Relaxed structures: Fm-3m Al(100) on I4/mmm MoSi2(001)

13 cells of Al(100) on 10 of MoSi2(001), with [05-1] along [130]; the film is strained by −0.3% and −0.3% in the plane and +0.4% along its normal. The learned potential PET-MAD placed the film on the substrate, for up to three pairs of terminations. DFT then relaxed up to 6 Å on each side of the interface, with the rest of the substrate held and the rest of the film rigid, and the same atoms of each slab alone.

The interface (Al78Mo30Si60), relaxed in r2SCAN+rVV10:
168
Lattice="3.1979 9.5937 0 -9.5937 3.1979 0 0 0 35.84" pbc="T T F"
Si -1.597 1.596 6.753
Si -7.992 4.794 6.753
Si -4.794 4.794 6.753
Si -1.597 4.794 6.753
Si -7.992 7.992 6.753
Si -4.794 7.992 6.753
Si -1.597 7.992 6.753
Si 1.601 7.992 6.753
Si -4.794 11.19 6.753
Si -1.597 11.19 6.753
Mo -6.396 3.196 7.993
Mo -3.198 3.196 7.993
Mo 0 3.196 7.993
Mo -6.396 6.394 7.993
Mo -3.198 6.394 7.993
Mo 0 6.394 7.993
Mo -6.396 9.592 7.993
Mo -3.198 9.592 7.993
Mo 0 9.592 7.993
Mo 3.198 9.592 7.993
Si -1.599 1.598 9.249
Si -7.994 4.795 9.249
Si -4.796 4.795 9.249
Si -1.599 4.795 9.249
Si 1.599 4.796 9.249
Si -4.796 7.993 9.249
Si -1.599 7.993 9.249
Si 1.599 7.993 9.249
Si -4.796 11.191 9.249
Si -1.599 11.191 9.249
Si 0 0 10.552
Si -6.396 3.198 10.552
Si -3.198 3.198 10.552
Si 0 3.198 10.552
Si -6.396 6.396 10.552
Si -3.198 6.396 10.552
Si 0 6.396 10.552
Si -6.396 9.594 10.552
Si -3.198 9.594 10.552
Si 0 9.594 10.552
Mo -4.797 1.599 11.824
Mo -1.599 1.599 11.824
Mo -7.995 4.797 11.824
Mo -4.797 4.797 11.824
Mo -1.599 4.797 11.824
Mo 1.599 4.797 11.824
Mo -4.797 7.995 11.824
Mo -1.599 7.995 11.824
Mo 1.599 7.995 11.824
Mo -4.797 11.193 11.824
Si -6.4 3.199 13.126
Si -3.196 3.201 13.126
Si 0 3.202 13.126
Si -6.4 6.397 13.125
Si -3.194 6.394 13.124
Si 0 6.391 13.126
Si -6.398 9.59 13.126
Si -3.195 9.593 13.126
Si 0.001 9.595 13.125
Si 3.196 9.593 13.125
Si -4.791 1.599 14.435
Si -1.588 1.608 14.428
Si -8.001 4.812 14.432
Si -4.792 4.798 14.423
Si -1.591 4.791 14.44
Si 1.588 4.798 14.442
Si -4.806 7.993 14.424
Si -1.595 7.98 14.43
Si 1.589 7.986 14.425
Si -4.803 11.194 14.435
Mo -0.003 0.005 15.719
Mo -3.193 3.2 15.717
Mo -0.001 3.204 15.689
Mo -6.404 6.395 15.702
Mo -3.194 6.397 15.7
Mo -0.001 6.386 15.694
Mo -6.402 9.589 15.719
Mo 0 9.588 15.723
Mo -6.397 3.203 15.752
Mo -3.198 9.59 15.756
Si -1.651 1.576 16.935
Si -4.794 4.814 16.921
Si -4.793 7.976 16.929
Si 1.637 8.011 16.922
Si -4.82 1.607 16.971
Si -8.019 4.744 16.957
Si -1.651 4.841 16.999
Si -7.942 7.967 17.005
Si -1.574 8.039 16.956
Si -4.782 11.184 16.967
Al -6.215 3.585 18.728
Al -3.34 9.334 18.684
Al -0.322 0.858 18.925
Al -2.182 3.11 18.914
Al 0.409 8.882 18.92
Al -7.367 9.766 18.927
Al 0.002 4.867 18.968
Al -7.783 5.966 19.082
Al -3.903 5.316 19.168
Al -1.752 7.005 19.171
Al -5.606 7.616 19.22
Al -1.224 11.055 19.36
Al -5.126 11.444 19.358
Al -0.225 2.881 20.968
Al 0.29 6.842 20.994
Al -2.367 1.165 21.074
Al -4.173 3.425 21.122
Al -8.057 3.914 21.083
Al -1.927 5.058 21.131
Al -5.883 5.557 21.074
Al -3.659 7.356 21.108
Al -7.621 7.85 21.129
Al 2.418 8.555 21.066
Al -1.48 9.012 21.098
Al -5.366 9.503 21.144
Al -3.174 11.253 21.162
Al -0.455 0.926 23.119
Al -2.185 3.118 23.125
Al -6.12 3.628 23.135
Al 0.025 4.858 23.124
Al -3.915 5.363 23.148
Al -7.855 5.841 23.131
Al -1.685 7.075 23.142
Al 0.507 8.793 23.121
Al -3.419 9.289 23.14
Al -7.355 9.8 23.128
Al -5.632 7.552 23.153
Al -1.195 11.006 23.155
Al -5.15 11.51 23.155
Al -2.434 1.17 25.151
Al -0.22 2.892 25.151
Al -4.156 3.384 25.151
Al -8.091 3.876 25.151
Al -1.942 5.106 25.151
Al -5.878 5.598 25.151
Al 0.272 6.828 25.151
Al -3.664 7.32 25.151
Al -7.6 7.812 25.151
Al 2.486 8.55 25.151
Al -1.45 9.042 25.151
Al -5.386 9.534 25.151
Al -3.172 11.256 25.151
Al -0.467 0.923 27.168
Al -2.189 3.137 27.168
Al -6.125 3.628 27.168
Al 0.025 4.859 27.168
Al -3.911 5.35 27.168
Al -7.847 5.842 27.168
Al -1.697 7.072 27.168
Al -5.633 7.564 27.168
Al 0.517 8.794 27.168
Al -3.419 9.286 27.168
Al -7.355 9.778 27.168
Al -1.205 11.008 27.168
Al -5.141 11.5 27.168
Al -2.434 1.167 29.202
Al -0.22 2.889 29.202
Al -4.156 3.381 29.202
Al -8.091 3.873 29.202
Al -1.942 5.103 29.202
Al -5.878 5.595 29.202
Al 0.272 6.825 29.202
Al -3.664 7.317 29.202
Al -7.6 7.809 29.202
Al 2.486 8.547 29.202
Al -1.45 9.039 29.202
Al -5.386 9.531 29.202
Al -3.172 11.253 29.202

The strained slab of Fm-3m Al(100) alone (Al78), relaxed in r2SCAN+rVV10:
78
Lattice="3.1979 9.5937 0 -9.5937 3.1979 0 0 0 24" pbc="T T F"
Al -0.465 0.922 7.055
Al -2.187 3.136 7.055
Al -6.123 3.628 7.055
Al 0.027 4.858 7.055
Al -3.909 5.35 7.055
Al -7.845 5.842 7.055
Al -1.695 7.072 7.055
Al -5.631 7.564 7.055
Al 0.519 8.794 7.055
Al -3.417 9.286 7.055
Al -7.353 9.778 7.055
Al -1.203 11.008 7.055
Al -5.139 11.5 7.055
Al -2.433 1.168 9.056
Al -0.219 2.89 9.056
Al -4.155 3.382 9.056
Al -8.091 3.874 9.056
Al -1.941 5.104 9.056
Al -5.877 5.596 9.056
Al 0.273 6.826 9.056
Al -3.663 7.318 9.056
Al -7.599 7.81 9.056
Al 2.487 8.548 9.056
Al -1.449 9.04 9.056
Al -5.385 9.532 9.056
Al -3.171 11.254 9.056
Al -0.465 0.922 11.045
Al -2.187 3.136 11.045
Al -6.123 3.628 11.045
Al 0.027 4.858 11.045
Al -3.909 5.35 11.045
Al -7.845 5.842 11.045
Al -1.695 7.072 11.045
Al -5.631 7.564 11.045
Al 0.519 8.794 11.045
Al -3.417 9.286 11.045
Al -7.353 9.778 11.045
Al -1.203 11.008 11.045
Al -5.139 11.5 11.045
Al -2.433 1.169 13.012
Al -0.219 2.89 13.012
Al -4.155 3.382 13.012
Al -8.091 3.874 13.012
Al -1.941 5.104 13.012
Al -5.877 5.596 13.012
Al 0.273 6.826 13.012
Al -3.663 7.318 13.012
Al -7.599 7.81 13.012
Al 2.486 8.548 13.012
Al -1.449 9.04 13.012
Al -5.385 9.532 13.012
Al -3.171 11.254 13.012
Al -0.466 0.921 15.03
Al -2.188 3.135 15.03
Al -6.124 3.627 15.03
Al 0.025 4.857 15.03
Al -3.91 5.349 15.03
Al -7.846 5.841 15.03
Al -1.696 7.071 15.03
Al -5.632 7.563 15.03
Al 0.517 8.793 15.03
Al -3.418 9.285 15.03
Al -7.354 9.777 15.03
Al -1.204 11.007 15.03
Al -5.14 11.499 15.03
Al -2.433 1.166 17.063
Al -0.219 2.888 17.063
Al -4.155 3.38 17.063
Al -8.091 3.872 17.063
Al -1.941 5.102 17.063
Al -5.877 5.594 17.063
Al 0.273 6.824 17.063
Al -3.663 7.316 17.063
Al -7.599 7.808 17.063
Al 2.487 8.546 17.063
Al -1.449 9.038 17.063
Al -5.385 9.53 17.063
Al -3.171 11.252 17.063
